Relaxed structures: I4mm BaSrTi2O6(110) [perovskite (100)] on Pa-3 RuS2(100)

1 cell of BaSrTi2O6(110) on 1 of RuS2(100), with [1-11] along [010]; the film is strained by +0.7% and +0.2% in the plane and +0.0% along its normal. The learned potential PET-MAD placed the film on the substrate, for up to three pairs of terminations. DFT then relaxed up to 6 Å on each side of the interface, with the rest of the substrate held and the rest of the film rigid, and the same atoms of each slab alone.

The interface (5 Ba, 30 O, 16 Ru, 32 S, 5 Sr and 10 Ti atoms), relaxed in r2SCAN+rVV10:
98
Lattice="5.6178 0 0 0 5.6178 0 0 0 56" pbc="T T F"
S 4.988 0.564 7.539
S 3.441 3.375 7.544
Ru 5.586 2.696 8.241
Ru 2.845 5.503 8.243
S 2.179 2.099 8.746
S 0.631 4.908 8.748
S 4.995 2.156 10.311
S 3.435 4.965 10.314
Ru 2.824 2.804 10.954
Ru 5.607 5.613 10.954
S 2.17 0.631 11.595
S 0.641 3.44 11.593
S 4.989 0.629 13.137
S 3.438 3.438 13.137
Ru 2.809 0 13.766
Ru 0 2.809 13.766
S 2.18 2.18 14.395
S 0.629 4.989 14.395
S 4.989 2.18 15.946
S 3.438 4.989 15.946
Ru 0 0 16.575
Ru 2.809 2.809 16.575
S 2.18 0.629 17.204
S 0.629 3.438 17.204
S 4.989 0.629 18.755
S 3.438 3.438 18.755
Ru 2.809 0 19.384
Ru 0 2.809 19.384
S 2.18 2.18 20.013
S 0.629 4.989 20.013
S 4.989 2.18 21.564
S 3.438 4.989 21.564
Ru 0 0 22.193
Ru 2.809 2.809 22.193
S 2.18 0.629 22.822
S 0.629 3.438 22.822
S 4.98 0.622 24.363
S 3.447 3.432 24.363
Ru 0.001 2.793 25
Ru 2.808 5.602 25
S 2.18 2.159 25.648
S 0.629 4.967 25.648
S 4.987 2.1 27.183
S 3.443 4.908 27.184
Ru 2.792 2.698 27.723
Ru 0.019 5.509 27.724
S 2.18 0.578 28.356
S 0.631 3.387 28.36
O 4.179 1.798 30.606
O 4.24 4.621 30.633
Ti 2.817 0.127 30.826
Ti 5.597 2.924 30.823
O 1.298 1.667 30.869
O 1.452 4.525 30.855
Sr 0.001 0.166 32.617
O 2.924 0.296 32.714
Ba 2.796 3.021 32.667
O 5.533 3.131 32.712
O 1.411 4.528 34.636
Ti 2.818 0.145 34.69
O 1.386 1.711 34.655
O 4.22 1.708 34.719
Ti 5.603 2.956 34.69
O 4.184 4.496 34.713
Ba 0.003 0.217 36.639
O 2.81 0.296 36.64
Sr 2.806 2.993 36.639
O 0.018 3.094 36.64
Ti 2.814 0.155 38.61
O 1.391 1.704 38.609
O 4.219 1.718 38.598
Ti 0.005 2.964 38.608
O 1.41 4.527 38.625
O 4.2 4.513 38.613
Sr 5.615 0.184 40.581
O 2.827 0.285 40.582
Ba 2.812 3.026 40.581
O 0.001 3.105 40.583
O 1.41 4.527 42.54
Ti 2.814 0.155 42.55
O 1.391 1.705 42.555
O 4.219 1.718 42.567
Ti 0.005 2.964 42.552
O 4.2 4.513 42.551
Ba 0.003 0.222 44.479
O 2.807 0.318 44.502
Sr 2.816 2.994 44.483
O 0.011 3.081 44.506
Ti 2.81 0.182 46.528
O 1.395 1.675 46.526
O 4.225 1.678 46.518
Ti 0.003 2.996 46.527
O 1.421 4.482 46.483
O 4.198 4.478 46.475
Sr 5.616 0.179 48.142
O 2.819 0.25 48.42
Ba 2.812 3.026 48.424
O 5.615 3.157 48.417

The strained slab of I4mm BaSrTi2O6(110) [perovskite (100)] alone (5 Ba, 30 O, 5 Sr and 10 Ti atoms), relaxed in r2SCAN+rVV10:
50
Lattice="5.6178 0 0 0 5.6178 0 0 0 30.72" pbc="T T F"
O 1.373 1.726 6.531
O 4.257 1.726 6.529
O 1.422 4.567 6.537
O 4.209 4.566 6.534
Ti 2.815 0.133 6.632
Ti 0.005 2.932 6.63
Sr 0.005 0.18 8.334
Ba 2.814 3.022 8.42
O 2.819 0.278 8.484
O 0.004 3.102 8.482
O 1.429 4.503 10.447
Ti 2.811 0.132 10.47
O 1.397 1.7 10.46
O 4.227 1.706 10.469
Ti 0.003 2.943 10.471
O 4.202 4.504 10.452
Ba 0.003 0.207 12.412
O 2.81 0.286 12.413
Sr 2.806 2.982 12.411
O 0.018 3.083 12.413
Ti 2.814 0.145 14.382
O 1.391 1.694 14.381
O 4.219 1.707 14.37
Ti 0.005 2.954 14.381
O 1.41 4.516 14.397
O 4.2 4.503 14.385
Sr 5.615 0.174 16.354
O 2.827 0.274 16.355
Ba 2.812 3.015 16.354
O 0.001 3.095 16.355
Ti 2.814 0.145 18.323
O 1.391 1.694 18.327
O 4.219 1.707 18.34
Ti 0.005 2.954 18.324
O 1.41 4.516 18.312
O 4.2 4.502 18.324
Ba 0.003 0.211 20.251
O 2.807 0.307 20.274
Sr 2.816 2.983 20.256
O 0.011 3.07 20.279
O 4.198 4.467 22.248
Ti 2.81 0.171 22.3
O 1.395 1.664 22.298
O 4.225 1.668 22.291
Ti 0.003 2.986 22.299
O 1.421 4.471 22.255
Sr 5.616 0.169 23.915
O 2.819 0.239 24.193
Ba 2.812 3.015 24.196
O 5.615 3.147 24.19

The interface (5 Ba, 30 O, 16 Ru, 32 S, 5 Sr and 10 Ti atoms), relaxed in r2SCAN+rVV10:
98
Lattice="5.6178 0 0 0 5.6178 0 0 0 56" pbc="T T F"
S 4.988 0.564 7.368
S 3.441 3.375 7.372
Ru 5.586 2.696 8.069
Ru 2.845 5.503 8.071
S 2.179 2.099 8.575
S 0.631 4.908 8.576
S 4.995 2.156 10.139
S 3.435 4.965 10.143
Ru 2.824 2.804 10.783
Ru 5.607 5.613 10.782
S 2.17 0.631 11.424
S 0.641 3.44 11.422
S 4.989 0.629 12.966
S 3.438 3.438 12.966
Ru 2.809 0 13.595
Ru 0 2.809 13.595
S 2.18 2.18 14.223
S 0.629 4.989 14.223
S 4.989 2.18 15.775
S 3.438 4.989 15.775
Ru 0 0 16.404
Ru 2.809 2.809 16.404
S 2.18 0.629 17.032
S 0.629 3.438 17.032
S 4.989 0.629 18.584
S 3.438 3.438 18.584
Ru 2.809 0 19.213
Ru 0 2.809 19.213
S 2.18 2.18 19.841
S 0.629 4.989 19.841
S 4.989 2.18 21.393
S 3.438 4.989 21.393
Ru 0 0 22.021
Ru 2.809 2.809 22.021
S 2.18 0.629 22.65
S 0.629 3.438 22.65
S 4.971 0.626 24.191
S 3.437 3.436 24.19
Ru 5.603 2.798 24.829
Ru 2.796 5.608 24.835
S 2.165 2.161 25.469
S 0.611 4.978 25.477
S 4.954 2.106 27.029
S 3.411 4.912 27.032
Ru 2.736 2.706 27.555
Ru 5.616 5.507 27.565
S 2.136 0.588 28.213
S 0.622 3.403 28.177
Ba 4.97 2.509 30.901
O 2.259 2.634 30.894
O 5.059 5.364 30.866
Sr 2.163 5.304 31.138
O 3.614 1.127 32.81
O 0.82 1.158 32.802
Ti 2.147 2.525 32.783
O 0.801 3.937 32.839
O 3.641 3.96 32.84
Ti 4.959 5.329 32.78
O 2.247 2.546 34.805
Sr 4.947 2.54 34.811
Ba 2.173 5.354 34.822
O 5.038 5.386 34.8
O 3.664 3.958 36.741
O 0.856 1.149 36.768
O 3.651 1.13 36.752
Ti 2.102 2.552 36.753
O 0.842 3.938 36.756
Ti 4.911 5.361 36.751
O 2.232 2.566 38.725
Ba 4.973 2.551 38.724
Sr 2.131 5.354 38.724
O 5.052 5.357 38.726
O 0.856 1.149 40.683
O 3.651 1.129 40.698
Ti 2.102 2.553 40.694
O 0.842 3.939 40.694
O 3.665 3.958 40.71
Ti 4.911 5.361 40.695
O 2.243 2.548 42.668
Sr 4.94 2.545 42.666
Ba 2.164 5.36 42.667
O 5.04 5.375 42.668
O 3.665 1.137 44.617
O 0.853 1.161 44.636
Ti 2.09 2.55 44.605
O 0.844 3.935 44.626
O 3.666 3.967 44.61
Ti 4.901 5.36 44.605
O 2.237 2.554 46.592
O 5.057 5.358 46.594
Ba 4.976 2.554 46.652
Sr 2.136 5.367 46.736
Ti 2.092 2.556 48.447
Ti 4.891 5.363 48.45
O 3.684 1.107 48.555
O 0.907 1.159 48.55
O 0.909 3.945 48.551
O 3.687 3.992 48.561

The strained slab of I4mm BaSrTi2O6(110) [perovskite (100)] alone (5 Ba, 30 O, 5 Sr and 10 Ti atoms), relaxed in r2SCAN+rVV10:
50
Lattice="5.6178 0 0 0 5.6178 0 0 0 30.72" pbc="T T F"
O 2.148 2.53 6.519
Ba 4.927 2.534 6.517
O 5.046 5.34 6.521
Sr 2.083 5.344 6.794
O 3.575 1.119 8.426
Ti 2.085 2.533 8.415
O 3.574 3.944 8.428
Ti 4.899 5.344 8.415
O 0.759 1.141 8.462
O 0.758 3.92 8.464
O 2.208 2.529 10.436
O 4.979 5.346 10.431
Sr 4.894 2.535 10.457
Ba 2.121 5.34 10.466
O 0.806 1.129 12.406
O 3.601 1.11 12.39
Ti 2.053 2.532 12.39
O 0.793 3.918 12.393
O 3.615 3.938 12.379
Ti 4.861 5.341 12.389
O 2.182 2.545 14.363
Ba 4.923 2.531 14.362
Sr 2.081 5.334 14.362
O 5.003 5.337 14.363
O 0.806 1.129 16.321
O 3.602 1.109 16.336
Ti 2.053 2.532 16.331
O 0.792 3.918 16.332
O 3.615 3.937 16.348
Ti 4.862 5.341 16.333
O 2.194 2.528 18.306
Sr 4.89 2.525 18.304
Ba 2.114 5.34 18.304
O 4.991 5.354 18.305
Ti 2.041 2.53 20.243
O 3.617 3.946 20.247
Ti 4.852 5.34 20.243
O 0.803 1.141 20.273
O 3.615 1.116 20.254
O 0.795 3.914 20.263
O 2.188 2.534 22.23
O 5.007 5.337 22.231
Ba 4.927 2.533 22.29
Sr 2.087 5.346 22.373
Ti 2.043 2.536 24.085
Ti 4.842 5.343 24.088
O 0.857 1.139 24.188
O 3.635 1.087 24.193
O 0.859 3.925 24.188
O 3.638 3.972 24.198
